Relaxed structures: P63/mmc Nb2AlC(0001) on Im-3m Nb(111)

9 cells of Nb2AlC(0001) on 4 of Nb(111), with [1-210] along [10-1]; the film is strained by +0.3% and +0.3% in the plane and −0.1% along its normal. The learned potential PET-MAD placed the film on the substrate, for up to three pairs of terminations. DFT then relaxed up to 6 Å on each side of the interface, with the rest of the substrate held and the rest of the film rigid, and the same atoms of each slab alone.

The interface (18 Al, 18 C and 88 Nb atoms), relaxed in r2SCAN+rVV10:
124
Lattice="9.3175 0 0 -4.6588 8.0692 0 0 0 38.4" pbc="T T F"
Nb 4.655 0.001 6.907
Nb 9.314 0.001 6.907
Nb 2.326 4.036 6.907
Nb 6.985 4.036 6.907
Nb 2.33 1.345 7.601
Nb 6.989 1.345 7.601
Nb 0 5.38 7.601
Nb 4.659 5.38 7.601
Nb 0.002 2.69 8.412
Nb 4.661 2.69 8.412
Nb -2.328 6.724 8.412
Nb 2.331 6.724 8.412
Nb 4.656 0.001 9.475
Nb 9.315 0.001 9.475
Nb 2.327 4.035 9.475
Nb 6.985 4.035 9.475
Nb 2.326 1.345 10.389
Nb 6.985 1.345 10.389
Nb -0.003 5.38 10.389
Nb 4.655 5.38 10.389
Nb -0.002 2.69 11.348
Nb 4.657 2.69 11.348
Nb -2.331 6.724 11.348
Nb 2.328 6.724 11.348
Nb 0 0 12.293
Nb 4.659 0 12.293
Nb -2.329 4.035 12.293
Nb 2.329 4.035 12.293
Nb 2.32 1.358 13.243
Nb 6.953 1.366 13.234
Nb -0.015 5.389 13.231
Nb 4.643 5.382 13.244
Nb -0.019 2.713 14.205
Nb 4.629 2.709 14.22
Nb -2.323 6.722 14.211
Nb 2.299 6.73 14.206
Nb 9.297 0.012 14.987
Nb 4.655 0.034 15.064
Nb 2.314 4.045 15.082
Nb 6.96 4.025 15.065
Nb 2.347 1.376 16.203
Nb 6.924 1.385 16.201
Nb 4.643 5.352 16.206
Nb -0.018 5.393 16.303
Nb -2.403 6.771 17.048
Nb -0.017 2.602 17.063
Nb 2.399 6.787 17.064
Nb 4.641 2.705 17.267
Nb 9.298 0.016 17.598
Nb -2.229 4.112 17.644
Nb 2.197 4.112 17.64
Nb -0.014 7.954 17.644
Nb 1.572 0.926 19.75
Nb 7.727 0.933 19.758
Nb 4.655 6.266 19.753
Nb -0.001 3.631 19.864
Nb -1.529 6.276 19.862
Nb 1.526 6.275 19.864
Nb 4.656 0.953 19.993
Nb 3.139 3.582 19.986
Nb 6.173 3.583 19.994
C 0.001 1.799 21.02
C -3.108 7.189 21.016
C 3.114 7.191 21.021
C 3.071 1.784 21.138
C 6.248 1.787 21.143
C -1.553 4.495 21.145
C 1.56 4.493 21.141
C 4.662 4.54 21.14
C 0.002 7.188 21.145
Nb 0.007 0.011 22.279
Nb -1.52 2.685 22.35
Nb 1.532 2.686 22.351
Nb 4.66 2.703 22.402
Nb -3.099 5.424 22.352
Nb 0.009 5.389 22.368
Nb 3.111 5.42 22.352
Nb -1.575 8.063 22.352
Nb 1.586 8.065 22.351
Al 1.553 0.911 24.593
Al 4.658 0.911 24.593
Al 7.764 0.911 24.593
Al 0 3.601 24.593
Al 3.105 3.601 24.593
Al 6.211 3.601 24.593
Al -1.553 6.291 24.593
Al 1.553 6.291 24.593
Al 4.658 6.291 24.593
Nb 0 0.015 26.822
Nb 3.106 0.015 26.822
Nb 6.211 0.015 26.822
Nb -1.553 2.704 26.822
Nb 1.553 2.704 26.822
Nb 4.659 2.704 26.822
Nb -3.106 5.394 26.822
Nb 0 5.394 26.822
Nb 3.106 5.394 26.822
C -0.001 1.807 28.071
C 3.105 1.807 28.071
C 6.211 1.807 28.071
C -1.554 4.497 28.071
C 1.552 4.497 28.071
C 4.658 4.497 28.071
C -3.107 7.187 28.071
C -0.001 7.187 28.071
C 3.105 7.187 28.071
Nb 1.554 0.909 29.303
Nb 4.66 0.909 29.303
Nb 7.766 0.909 29.303
Nb 0.001 3.599 29.303
Nb 3.107 3.599 29.303
Nb 6.213 3.599 29.303
Nb -1.552 6.289 29.303
Nb 1.554 6.289 29.303
Nb 4.66 6.289 29.303
Al 0.004 0.018 31.513
Al 3.11 0.018 31.513
Al 6.216 0.018 31.513
Al -1.549 2.708 31.513
Al 1.557 2.708 31.513
Al 4.663 2.708 31.513
Al -3.102 5.397 31.513
Al 0.004 5.397 31.513
Al 3.11 5.397 31.513

The strained slab of P63/mmc Nb2AlC(0001) alone (18 Al, 18 C and 36 Nb atoms), relaxed in r2SCAN+rVV10:
72
Lattice="9.3175 0 0 -4.6588 8.0692 0 0 0 25.6" pbc="T T F"
Nb 1.548 0.913 6.976
Nb 4.654 0.913 6.976
Nb 7.76 0.913 6.976
Nb -0.005 3.603 6.976
Nb 3.101 3.603 6.976
Nb 6.207 3.603 6.976
Nb -1.557 6.293 6.976
Nb 1.548 6.293 6.976
Nb 4.654 6.293 6.976
C 0.007 1.803 8.152
C 3.113 1.803 8.152
C 6.219 1.803 8.152
C -1.546 4.493 8.152
C 1.56 4.493 8.152
C 4.666 4.493 8.152
C -3.099 7.183 8.152
C 0.007 7.183 8.152
C 3.113 7.183 8.152
Nb 0.012 0.007 9.41
Nb 3.118 0.007 9.41
Nb 6.224 0.007 9.41
Nb -1.541 2.697 9.41
Nb 1.565 2.697 9.41
Nb 4.671 2.697 9.41
Nb -3.094 5.387 9.41
Nb 0.012 5.387 9.41
Nb 3.118 5.387 9.41
Al 1.557 0.908 11.663
Al 4.662 0.908 11.663
Al 7.768 0.908 11.663
Al 0.004 3.598 11.663
Al 3.11 3.598 11.663
Al 6.215 3.598 11.663
Al -1.549 6.288 11.663
Al 1.557 6.288 11.663
Al 4.662 6.288 11.663
Nb 0.004 0.012 13.892
Nb 3.11 0.012 13.892
Nb 6.215 0.012 13.892
Nb -1.549 2.701 13.892
Nb 1.557 2.701 13.892
Nb 4.663 2.701 13.892
Nb -3.102 5.391 13.892
Nb 0.004 5.391 13.892
Nb 3.11 5.391 13.892
C 0.003 1.804 15.141
C 3.109 1.804 15.141
C 6.215 1.804 15.141
C -1.55 4.494 15.141
C 1.556 4.494 15.141
C 4.662 4.494 15.141
C -3.103 7.184 15.141
C 0.003 7.184 15.141
C 3.109 7.184 15.141
Nb 1.558 0.906 16.373
Nb 4.664 0.906 16.373
Nb 7.77 0.906 16.373
Nb 0.005 3.596 16.373
Nb 3.111 3.596 16.373
Nb 6.217 3.596 16.373
Nb -1.548 6.286 16.373
Nb 1.558 6.286 16.373
Nb 4.664 6.286 16.373
Al 0.008 0.015 18.582
Al 3.114 0.015 18.582
Al 6.22 0.015 18.582
Al -1.545 2.705 18.582
Al 1.561 2.705 18.582
Al 4.667 2.705 18.582
Al -3.098 5.395 18.582
Al 0.008 5.395 18.582
Al 3.114 5.395 18.582

The interface (18 Al, 18 C and 88 Nb atoms), relaxed in r2SCAN+rVV10:
124
Lattice="9.3175 0 0 -4.6588 8.0692 0 0 0 38.4" pbc="T T F"
Nb 4.655 0.001 7.093
Nb 9.314 0.001 7.093
Nb 2.326 4.036 7.093
Nb 6.985 4.036 7.093
Nb 2.33 1.345 7.787
Nb 6.989 1.345 7.787
Nb 0 5.38 7.787
Nb 4.659 5.38 7.787
Nb 0.002 2.69 8.598
Nb 4.661 2.69 8.598
Nb -2.328 6.724 8.598
Nb 2.331 6.724 8.598
Nb 4.656 0.001 9.661
Nb 9.315 0.001 9.661
Nb 2.327 4.035 9.661
Nb 6.985 4.035 9.661
Nb 2.326 1.345 10.575
Nb 6.985 1.345 10.575
Nb -0.003 5.38 10.575
Nb 4.655 5.38 10.575
Nb -0.002 2.69 11.535
Nb 4.657 2.69 11.535
Nb -2.331 6.724 11.535
Nb 2.328 6.724 11.535
Nb 0 0 12.479
Nb 4.659 0 12.479
Nb -2.329 4.035 12.479
Nb 2.329 4.035 12.479
Nb 2.31 1.357 13.379
Nb 6.953 1.357 13.391
Nb -0.027 5.405 13.39
Nb 4.649 5.386 13.369
Nb 4.632 2.687 14.347
Nb 2.295 6.747 14.337
Nb -2.338 6.751 14.345
Nb -0.022 2.704 14.451
Nb 4.63 0.021 15.335
Nb -0.028 0.072 15.297
Nb -2.32 4.033 15.298
Nb 2.258 4.029 15.296
Nb 4.638 5.398 16.168
Nb 2.283 1.377 16.344
Nb 6.986 1.374 16.36
Nb -0.021 5.374 16.358
Nb 4.635 2.49 17.24
Nb 2.13 6.845 17.241
Nb -2.163 6.853 17.236
Nb -0.014 2.703 17.508
Nb 2.722 4.298 17.902
Nb 6.523 4.31 17.91
Nb 4.634 7.609 17.902
Nb 4.638 0.018 18.509
Al 2.508 1.249 19.312
Al 6.782 1.231 19.323
Al 0.006 5.624 19.319
Al 4.636 3.521 19.821
Al -3.047 6.343 19.82
Al 3.058 6.311 19.822
Al -0.008 1.147 19.997
Al -1.367 3.488 19.984
Al 1.34 3.48 19.997
Nb 4.645 1.759 21.967
Nb 3.075 4.493 21.976
Nb 6.201 4.499 21.972
Nb -1.521 7.217 21.967
Nb 1.492 7.218 21.96
Nb 4.643 7.209 21.975
Nb 1.546 1.807 22.112
Nb 7.735 1.806 22.109
Nb -0.017 4.517 22.108
C 3.131 2.708 23.238
C 6.167 2.71 23.239
C -1.584 5.424 23.238
C 1.561 5.424 23.239
C 4.649 5.395 23.203
C -3.1 8.053 23.238
C 3.08 8.055 23.239
C 4.653 0.014 23.252
C -0.008 2.705 23.305
Nb -0.005 0.886 24.511
Nb 3.107 0.906 24.479
Nb 6.202 0.904 24.483
Nb -1.575 3.609 24.509
Nb 1.568 3.611 24.511
Nb 4.656 3.606 24.471
Nb -3.115 6.283 24.471
Nb -0.002 6.296 24.483
Nb 3.113 6.282 24.469
Al 1.545 1.808 26.724
Al 4.65 1.808 26.724
Al 7.756 1.808 26.724
Al -0.008 4.498 26.724
Al 3.098 4.498 26.724
Al 6.203 4.498 26.724
Al -1.561 7.188 26.724
Al 1.545 7.188 26.724
Al 4.65 7.188 26.724
Nb -0.004 0.91 28.956
Nb 3.102 0.91 28.956
Nb 6.208 0.91 28.956
Nb -1.557 3.6 28.956
Nb 1.549 3.6 28.956
Nb 4.655 3.6 28.956
Nb -3.11 6.29 28.956
Nb -0.004 6.29 28.956
Nb 3.102 6.29 28.956
C 1.548 0.012 30.199
C 4.653 0.012 30.199
C 7.759 0.012 30.199
C -0.005 2.702 30.199
C 3.1 2.702 30.199
C 6.206 2.702 30.199
C -1.558 5.392 30.199
C 1.547 5.392 30.199
C 4.653 5.392 30.199
Nb 1.547 1.807 31.366
Nb 4.653 1.807 31.366
Nb 7.759 1.807 31.366
Nb -0.006 4.497 31.366
Nb 3.1 4.497 31.366
Nb 6.206 4.497 31.366
Nb -1.558 7.186 31.366
Nb 1.547 7.186 31.366
Nb 4.653 7.186 31.366

The strained slab of P63/mmc Nb2AlC(0001) alone (18 Al, 18 C and 36 Nb atoms), relaxed in r2SCAN+rVV10:
72
Lattice="9.3175 0 0 -4.6588 8.0692 0 0 0 25.6" pbc="T T F"
Al 0.016 0.906 7.016
Al 3.122 0.906 7.016
Al 6.227 0.906 7.016
Al -1.537 3.596 7.016
Al 1.569 3.596 7.016
Al 4.675 3.596 7.016
Al -3.09 6.285 7.016
Al 0.015 6.285 7.016
Al 3.122 6.285 7.016
Nb 1.553 1.809 9.234
Nb 4.658 1.809 9.234
Nb 7.764 1.809 9.234
Nb 0 4.498 9.234
Nb 3.106 4.498 9.234
Nb 6.212 4.499 9.234
Nb -1.553 7.188 9.234
Nb 1.552 7.188 9.234
Nb 4.658 7.188 9.234
C 1.558 0.013 10.472
C 4.663 0.013 10.472
C 7.769 0.013 10.472
C 0.005 2.703 10.472
C 3.11 2.703 10.472
C 6.216 2.703 10.472
C -1.548 5.392 10.472
C 1.558 5.392 10.472
C 4.663 5.392 10.472
Nb 0.01 0.906 11.708
Nb 3.115 0.906 11.708
Nb 6.221 0.906 11.708
Nb -1.543 3.596 11.708
Nb 1.562 3.596 11.708
Nb 4.668 3.596 11.708
Nb -3.096 6.286 11.708
Nb 0.009 6.286 11.708
Nb 3.115 6.286 11.708
Al 1.555 1.804 13.938
Al 4.661 1.804 13.938
Al 7.767 1.804 13.938
Al 0.002 4.494 13.938
Al 3.108 4.494 13.938
Al 6.214 4.494 13.938
Al -1.55 7.183 13.938
Al 1.555 7.183 13.938
Al 4.661 7.183 13.938
Nb 0.007 0.906 16.171
Nb 3.113 0.906 16.171
Nb 6.219 0.906 16.171
Nb -1.546 3.596 16.171
Nb 1.56 3.596 16.171
Nb 4.666 3.596 16.171
Nb -3.099 6.286 16.171
Nb 0.007 6.286 16.171
Nb 3.113 6.286 16.171
C 1.558 0.008 17.413
C 4.664 0.008 17.413
C 7.77 0.008 17.413
C 0.005 2.698 17.413
C 3.111 2.698 17.413
C 6.217 2.698 17.413
C -1.548 5.388 17.413
C 1.558 5.388 17.413
C 4.664 5.388 17.413
Nb 1.558 1.802 18.581
Nb 4.664 1.802 18.581
Nb 7.77 1.802 18.581
Nb 0.005 4.492 18.581
Nb 3.111 4.492 18.581
Nb 6.217 4.492 18.581
Nb -1.548 7.182 18.581
Nb 1.558 7.182 18.581
Nb 4.664 7.182 18.581
